Relaxed structures: RhSi on GaAs(110)

The contact is strained to fit the semiconductor's face, in one or more orientations, and the learned potential PET-MAD chose the terminations. DFT then relaxed each cell, with the semiconductor's middle held.

A periodic cell with two interfaces (As52Ga52Rh48Si41), relaxed in r2SCAN:
193
Lattice="8.0194 0 0 0 11.3412 0 -1.8594 -3.9868 38.8164" pbc="T T T"
Ga 2.005 2.835 0
Ga 6.015 2.835 0
As 0 4.253 0
As 4.01 4.253 0
Ga 2.005 8.506 0
Ga 6.015 8.506 0
As 0 9.924 0
As 4.01 9.924 0
Ga 0 0 2.005
Ga 4.01 0 2.005
As 2.005 1.418 2.005
As 6.015 1.418 2.005
Ga 0 5.671 2.005
Ga 4.01 5.671 2.005
As 2.005 7.088 2.005
As 6.015 7.088 2.005
Ga 2.005 2.835 4.01
Ga 6.015 2.835 4.01
As 0 4.253 4.01
As 4.01 4.253 4.01
Ga 2.005 8.506 4.01
Ga 6.015 8.506 4.01
As 0 9.924 4.01
As 4.01 9.924 4.01
Ga 0 0 6.015
Ga 4.01 0 6.015
As 2.005 1.418 6.015
As 6.015 1.418 6.015
Ga 0 5.671 6.015
Ga 4.01 5.671 6.015
As 2.005 7.088 6.015
As 6.015 7.088 6.015
As -0.019 4.212 7.948
Ga 1.985 2.85 7.994
Ga 2.028 8.585 7.963
As -0.027 9.901 8.017
As 4.055 9.901 7.963
Ga 5.972 2.798 8.099
As 3.992 4.257 8.082
Ga 6.037 8.444 8.069
Ga 0.169 5.845 9.707
Ga 3.944 0.072 9.835
As 1.858 1.347 9.921
As 2.149 7.284 9.995
Ga -0.141 -0.086 10.053
Ga 4.016 5.672 10.125
As 6.098 7.025 10.116
As 5.947 1.419 10.203
As 0.869 4.721 11.734
As 3.91 -0.898 12.135
Ga 1.458 2.352 12.093
As -0.043 9.92 12.177
As 3.304 4.685 12.407
Ga 6.966 7.599 12.401
Ga 1.756 8.04 12.378
Ga 5.369 1.257 12.775
Rh 5.892 -1.363 13.508
Rh 3.375 2.501 13.698
Rh 0.538 6.223 13.674
Si 2.486 0.254 13.759
Si -0.238 3.954 13.837
Si 4.99 7.729 13.848
Rh 3.195 9.268 14.212
Rh 3.212 6.311 14.299
Rh 0.671 1.795 14.351
Rh 5.928 5.628 14.396
Rh 0.607 -1.018 14.572
Rh 6.001 2.688 14.666
Si 6.837 0.433 15.134
Si 4.16 4.221 15.235
Si 1.404 7.939 15.155
Rh 6.995 8.059 15.347
Rh 4.371 0.385 15.36
Rh 1.645 4.214 15.423
Si 2.477 1.965 15.935
Si 5.128 9.515 15.91
Si -0.228 5.772 15.961
Si 2.429 -0.903 16.302
Si -0.231 2.879 16.391
Si 5.139 6.669 16.376
Rh 3.229 8.089 16.803
Rh 0.578 0.576 16.941
Si -0.254 -1.716 16.968
Si 5.107 2.039 16.977
Rh 5.925 4.382 16.981
Si 2.392 5.824 16.968
Rh 3.262 3.601 17.647
Rh 0.564 7.406 17.648
Rh 5.928 -0.18 17.665
Rh 3.244 0.759 18.007
Rh 0.569 4.548 18.05
Rh 5.894 8.341 18.02
Rh 1.665 -1.506 18.588
Rh 6.969 2.28 18.64
Rh 4.284 6.087 18.608
Si 4.12 -1.495 18.651
Si 1.445 2.278 18.654
Si 6.78 6.08 18.658
Si -0.229 0.045 19.244
Si 2.433 7.607 19.217
Si 5.101 3.835 19.261
Si 5.095 0.971 19.734
Si 2.418 4.771 19.705
Si -0.25 8.549 19.718
Si 2.44 0.141 20.311
Rh 3.254 2.483 20.34
Si -0.26 3.926 20.326
Rh 0.562 6.278 20.331
Si 5.093 7.718 20.316
Rh 5.939 -1.296 20.376
Rh 3.275 -2.054 20.947
Rh 0.584 1.714 20.943
Rh 5.911 5.518 20.942
Rh 0.592 -1.122 21.289
Rh 5.911 2.67 21.328
Rh 3.236 6.455 21.289
Si 6.777 0.415 21.997
Rh 1.642 4.184 21.996
Si 4.098 4.203 21.995
Rh -1.005 7.967 22.045
Si 1.455 7.969 21.98
Rh 4.321 0.39 22.06
Si 2.41 1.922 22.613
Si -0.248 5.727 22.594
Si 5.114 -1.813 22.699
Si -0.278 2.903 23.004
Si 5.085 6.674 23.041
Si 2.417 -0.952 23.058
Rh 0.523 0.554 23.583
Rh 5.877 4.391 23.579
Rh 3.24 8.122 23.59
Si -0.237 -1.729 23.733
Si 5.005 1.998 23.776
Si 2.447 5.774 23.754
Rh 3.195 3.567 24.318
Rh 0.633 7.41 24.384
Rh 5.934 -0.112 24.482
Rh 3.104 0.728 24.632
Rh 0.515 4.588 24.591
Rh 5.939 8.405 24.677
Si 1.348 2.304 25.157
Rh -1.105 2.355 25.233
Si 6.795 6.165 25.182
Rh 1.776 -1.581 25.326
Rh 4.328 6.106 25.264
Ga 4.26 -1.551 25.876
As 2.397 7.42 26.091
Ga 4.797 3.615 26.197
Ga -0.501 -1.977 26.422
As 1.597 0.392 26.757
As -1.046 0.529 26.76
Ga -0.439 4.106 26.87
As 5.785 5.788 27.307
As 4.185 -2.311 28.614
As 4.214 2.971 28.621
Ga 2.187 7.587 28.695
As 0.029 -2.586 28.784
Ga 2.2 1.627 28.853
Ga 6.247 1.631 28.898
As 0.221 3.098 28.962
Ga 6.012 7.467 29.045
Ga 4.14 4.44 30.696
As 2.206 6.003 30.678
Ga 0.128 -1.152 30.794
Ga 4.143 -1.171 30.776
As 2.143 0.228 30.838
Ga 0.193 4.609 30.848
As 6.151 0.225 30.863
As 6.121 5.89 30.879
As 0.145 -2.569 32.802
As 4.155 -2.569 32.802
Ga 2.15 1.684 32.802
Ga 6.16 1.684 32.802
As 0.145 3.101 32.802
As 4.155 3.101 32.802
Ga 2.15 7.354 32.802
Ga 6.16 7.354 32.802
Ga 0.145 -1.151 34.807
Ga 4.155 -1.151 34.807
As 2.15 0.266 34.807
As 6.16 0.266 34.807
Ga 0.145 4.519 34.807
Ga 4.155 4.519 34.807
As 2.15 5.937 34.807
As 6.16 5.937 34.807
As 0.145 -2.569 36.811
As 4.155 -2.569 36.811
Ga 2.15 1.684 36.811
Ga 6.16 1.684 36.811
As 0.145 3.101 36.811
As 4.155 3.101 36.811
Ga 2.15 7.354 36.811
Ga 6.16 7.354 36.811

A periodic cell with two interfaces (As52Ga54Rh48Si42), relaxed in r2SCAN:
196
Lattice="8.0194 0 0 0 11.3412 0 -0.9968 2.3241 39.2534" pbc="T T T"
Ga 2.005 2.835 0
Ga 6.015 2.835 0
As 0 4.253 0
As 4.01 4.253 0
Ga 2.005 8.506 0
Ga 6.015 8.506 0
As 0 9.924 0
As 4.01 9.924 0
As 2.005 1.418 2.005
As 6.015 1.418 2.005
Ga 0 5.671 2.005
Ga 4.01 5.671 2.005
As 2.005 7.088 2.005
As 6.015 7.088 2.005
Ga 0 11.341 2.005
Ga 4.01 11.341 2.005
Ga 2.005 2.835 4.01
Ga 6.015 2.835 4.01
As 0 4.253 4.01
As 4.01 4.253 4.01
Ga 2.005 8.506 4.01
Ga 6.015 8.506 4.01
As 0 9.924 4.01
As 4.01 9.924 4.01
As 2.005 1.418 6.015
As 6.015 1.418 6.015
Ga 0 5.671 6.015
Ga 4.01 5.671 6.015
As 2.005 7.088 6.015
As 6.015 7.088 6.015
Ga 0 11.341 6.015
Ga 4.01 11.341 6.015
As 4.026 4.127 7.9
As -0.026 4.21 7.935
Ga 1.957 2.798 8.042
Ga 6.035 2.757 8.042
Ga 2.062 8.646 7.971
As -0.032 9.91 8.021
Ga 5.975 8.511 8.083
As 4.042 10.053 8.147
Ga 4.13 5.712 9.686
Ga 0.018 5.768 9.768
As 2.099 7.057 9.831
As 1.831 1.46 10.103
As 6.053 1.463 10.14
As 6.044 7.152 10.147
Ga -0.039 11.264 10.063
Ga 3.921 11.536 10.241
As 3.783 4.059 11.6
As 0.073 4.647 11.878
Ga 6.105 3.15 12
Ga 1.525 2.733 12.243
Ga 2.447 6.49 12.172
As -0.077 9.809 12.16
Ga 6.579 7.659 12.772
As 4.056 11.389 12.839
Rh 3.443 2.39 13.741
Rh 0.508 6.335 13.691
Rh 6.016 10.197 13.701
Si 6.836 1.07 13.829
Si 4.11 4.815 13.827
Si 1.421 8.598 13.761
Rh 3.215 6.991 14.414
Rh 5.988 3.151 14.506
Rh 0.607 10.722 14.484
Rh 3.294 9.87 14.595
Rh 0.681 2.223 14.681
Rh 5.905 6.08 14.687
Si -0.223 4.546 15.205
Si 5.064 8.339 15.15
Si 2.449 12.111 15.26
Rh 2.246 4.513 15.403
Rh 7.522 8.318 15.42
Rh 4.93 12.039 15.482
Si 4.113 2.987 16.01
Si 1.399 6.759 15.968
Si 6.781 10.544 16.035
Si 4.131 5.85 16.407
Si 1.467 9.608 16.435
Si 6.849 2.048 16.453
Si 1.481 2.901 17.004
Rh 6.015 4.384 17.026
Si 6.822 6.683 17.036
Rh 3.331 8.186 16.98
Rh 0.653 11.904 17.047
Si 4.162 10.452 17.075
Rh 3.315 1.34 17.703
Rh 0.663 5.113 17.703
Rh 6.005 8.898 17.756
Rh 3.332 4.175 18.089
Rh 0.662 7.948 18.083
Rh 5.996 11.739 18.13
Rh -0.403 2.658 18.709
Si 5.127 2.662 18.721
Si 2.456 6.445 18.706
Rh 4.915 6.446 18.696
Si -0.216 10.216 18.734
Rh 2.272 10.204 18.723
Si 6.811 4.894 19.311
Si 4.139 8.676 19.33
Si 1.473 12.449 19.326
Si 1.486 3.953 19.77
Si 6.824 7.74 19.783
Si 4.144 11.517 19.804
Rh 3.322 2.433 20.406
Si 4.151 4.794 20.376
Rh 0.644 6.211 20.395
Si 1.479 8.568 20.384
Rh 5.995 10.023 20.44
Si 6.826 12.349 20.395
Rh 5.984 3.207 21.023
Rh 3.298 6.999 21.043
Rh 0.651 10.774 21.037
Rh 0.661 2.281 21.379
Rh 5.983 6.071 21.388
Rh 3.338 9.843 21.415
Si -0.205 4.527 22.011
Rh 2.308 4.5 22.088
Rh -0.414 8.319 22.065
Si 5.133 8.322 22.098
Si 2.476 12.106 22.077
Rh 4.953 12.089 22.139
Si 4.128 3 22.705
Si 1.449 6.772 22.661
Si 6.797 10.549 22.738
Si 6.847 2.049 23.097
Si 4.149 5.861 23.146
Si 1.506 9.622 23.111
Rh 6.011 4.353 23.638
Rh 0.645 11.907 23.632
Rh 3.324 8.144 23.702
Si 1.5 2.865 23.821
Si 6.79 6.687 23.764
Si 4.224 10.497 23.845
Rh 0.69 5.106 24.303
Rh 3.345 12.734 24.448
Rh 6.036 8.91 24.46
Rh 0.66 7.899 24.715
Rh 3.338 4.186 24.87
Rh 6.079 11.705 24.916
Si 5.171 2.681 25.183
Si -0.085 10.181 25.167
Si 2.428 6.464 25.286
Rh -0.493 2.677 25.416
Rh 2.275 10.264 25.382
Rh 4.94 6.454 25.493
Ga 6.936 4.953 26.087
Ga 4.018 8.665 26.109
Ga 1.447 3.784 26.545
As 7.109 7.326 26.675
As 2.9 12.267 27.002
Ga 4.439 4.589 27.108
Ga 4.936 10.958 27.135
As 7.174 12.369 27.167
Ga 0.983 10.771 27.452
As 3.011 6.525 27.553
As 1.011 3.734 29.098
Ga 6.991 8.013 29.114
Ga 7.012 2.334 29.25
As 5.076 9.545 29.202
Ga 2.907 2.208 29.268
As 4.945 3.609 29.258
Ga 3.08 8.149 29.359
As 0.987 9.379 29.376
As 7.001 6.564 31.144
Ga 4.997 5.144 31.214
Ga 1.013 5.153 31.17
As 3.021 6.587 31.247
Ga 0.976 10.845 31.302
Ga 5.039 10.854 31.266
As 2.997 12.194 31.273
As 7.024 12.268 31.251
Ga 3.013 2.324 33.239
Ga 7.023 2.324 33.239
As 1.008 3.742 33.239
As 5.018 3.742 33.239
Ga 3.013 7.995 33.239
Ga 7.023 7.995 33.239
As 1.008 9.412 33.239
As 5.018 9.412 33.239
Ga 1.008 5.159 35.244
Ga 5.018 5.159 35.244
As 3.013 6.577 35.244
As 7.023 6.577 35.244
Ga 1.008 10.83 35.244
Ga 5.018 10.83 35.244
As 3.013 12.248 35.244
As 7.023 12.248 35.244
Ga 3.013 2.324 37.248
Ga 7.023 2.324 37.248
As 1.008 3.742 37.248
As 5.018 3.742 37.248
Ga 3.013 7.995 37.248
Ga 7.023 7.995 37.248
As 1.008 9.412 37.248
As 5.018 9.412 37.248

A periodic cell with two interfaces (As42Ga42Rh32Si26), relaxed in r2SCAN:
142
Lattice="4.0097 5.6706 0 -8.0194 5.6706 0 -4.0939 -0.2949 39.7347" pbc="T T T"
Ga -2.005 2.835 0
Ga 2.005 2.835 0
As -4.01 4.253 0
As 0 4.253 0
Ga -2.005 8.506 0
As -4.01 9.924 0
As -2.005 1.418 2.005
Ga -8.019 5.671 2.005
Ga -4.01 5.671 2.005
Ga 0 5.671 2.005
As -6.015 7.088 2.005
As -2.005 7.088 2.005
Ga -2.005 2.835 4.01
As -4.01 4.253 4.01
As 0 4.253 4.01
Ga -6.015 8.506 4.01
Ga -2.005 8.506 4.01
As -4.01 9.924 4.01
As -2.005 1.418 6.015
Ga -8.019 5.671 6.015
Ga -4.01 5.671 6.015
Ga 0 5.671 6.015
As -6.015 7.088 6.015
As -2.005 7.088 6.015
Ga -1.981 2.84 8.006
As -4.006 4.226 7.992
Ga -6.036 8.53 7.978
Ga -2.024 8.499 8.037
As -0.001 4.294 8.055
As -4.025 9.934 8.071
Ga -4.018 5.681 9.943
As -6.043 7.022 9.893
As -1.985 1.465 10.029
Ga 0.041 5.701 10.106
As -2.001 7.066 10.051
Ga -8.054 5.641 10.151
Ga -6.012 8.564 11.712
Ga -2.005 2.994 11.944
As -4.085 4.271 11.932
Ga -2.128 8.554 11.993
As 0.059 4.286 12.122
As -4.07 9.959 12.265
As -2.15 1.538 13.872
Ga -4.119 5.675 13.894
As -5.698 7.548 13.964
As -2.286 7.449 14.335
Ga 1.167 4.784 14.402
Rh -4.513 9.576 14.932
Ga -8.15 6.411 15.088
Rh -0.119 7.011 15.334
Si -4.042 3.693 15.515
Rh -2.633 5.564 16.048
Rh -6.876 8.379 16.05
Rh -1.753 2.723 16.07
Rh -5.599 5.488 16.076
Si -0.459 4.671 16.628
Rh -2.317 8.354 16.645
Si -4.591 7.651 16.694
Rh 1.827 5.498 16.848
Si -7.643 4.637 17.103
Si -3.371 1.798 17.517
Si -8.418 7.445 17.761
Si -4.446 4.728 17.884
Si -2.18 6.623 18.329
Rh -2.118 4.226 18.422
Rh -6.113 7.042 18.45
Si -6.224 9.407 18.423
Rh -8.577 5.46 19.148
Rh -4.681 2.72 19.2
Rh 0.435 5.576 19.306
Rh -3.573 8.363 19.273
Rh -0.215 2.683 19.982
Si -6.456 4.731 20.015
Rh -4.178 5.542 20.036
Si -2.481 1.943 20.086
Si -1.389 4.726 20.612
Si -5.381 7.56 20.635
Si -2.436 7.523 21.12
Si -6.44 10.327 21.104
Si -4.111 3.761 21.636
Si -8.158 6.598 21.607
Rh -4.153 1.417 21.746
Rh -8.154 4.218 21.698
Rh -6.64 8.334 22.442
Rh -1.614 2.727 22.454
Rh -5.578 5.536 22.467
Rh -2.594 5.52 22.451
Si -0.479 4.719 23.323
Rh -10.264 5.523 23.297
Rh -6.212 2.655 23.354
Si -4.499 7.582 23.379
Si -7.397 4.742 23.872
Si -3.42 1.889 23.996
Si -4.434 4.619 24.262
Si -8.566 7.412 24.279
Rh -2.212 4.07 24.877
Si -2.052 6.53 24.914
Rh -6.257 6.851 24.851
Si -6.283 9.413 24.969
Rh 0.145 5.62 25.625
Rh -8.747 5.429 25.658
Rh -3.67 8.449 25.712
Rh -4.624 2.786 25.88
Rh -4.159 5.658 26.344
Rh -8.001 8.375 26.318
Si -6.387 4.763 26.363
Ga -2.252 1.518 26.876
Ga -5.742 7.573 27.237
Ga -2.221 7.245 27.43
As -0.805 4.474 27.607
As -8.312 4.18 27.74
As -3.278 4.002 27.79
As -2.1 1.136 29.534
As -6.033 6.806 29.638
Ga -4.054 5.366 29.783
Ga -0.074 5.409 29.829
Ga -8.076 5.476 29.823
As -2.088 6.833 29.837
Ga -2.108 2.472 31.643
As -8.116 3.978 31.74
Ga -6.089 8.199 31.677
As -8.118 9.574 31.734
Ga -6.105 2.616 31.779
As -4.072 3.938 31.756
Ga -8.104 5.376 33.72
Ga -4.094 5.376 33.72
Ga -0.084 5.376 33.72
As -10.108 6.793 33.72
As -6.099 6.793 33.72
As -2.089 6.793 33.72
Ga -6.099 2.54 35.725
Ga -2.089 2.54 35.725
As -8.104 3.958 35.725
As -4.094 3.958 35.725
Ga -6.099 8.211 35.725
As -8.104 9.629 35.725
Ga -8.104 5.376 37.73
Ga -4.094 5.376 37.73
Ga -0.084 5.376 37.73
As -10.108 6.793 37.73
As -6.099 6.793 37.73
As -2.089 6.793 37.73
